Relaxed crystal structures

Zr4Co7Si6 (Im-3m), relaxed in r2SCAN:
{"group": "Im-3m", "cell": {"a": 7.695}, "sites": [["Zr", "8c", 0.25, 0.25, 0.25], ["Co", "2a", 0, 0, 0], ["Co", "12d", 0.25, 0, 0.5], ["Si", "12e", 0.3273, 0, 0]]}
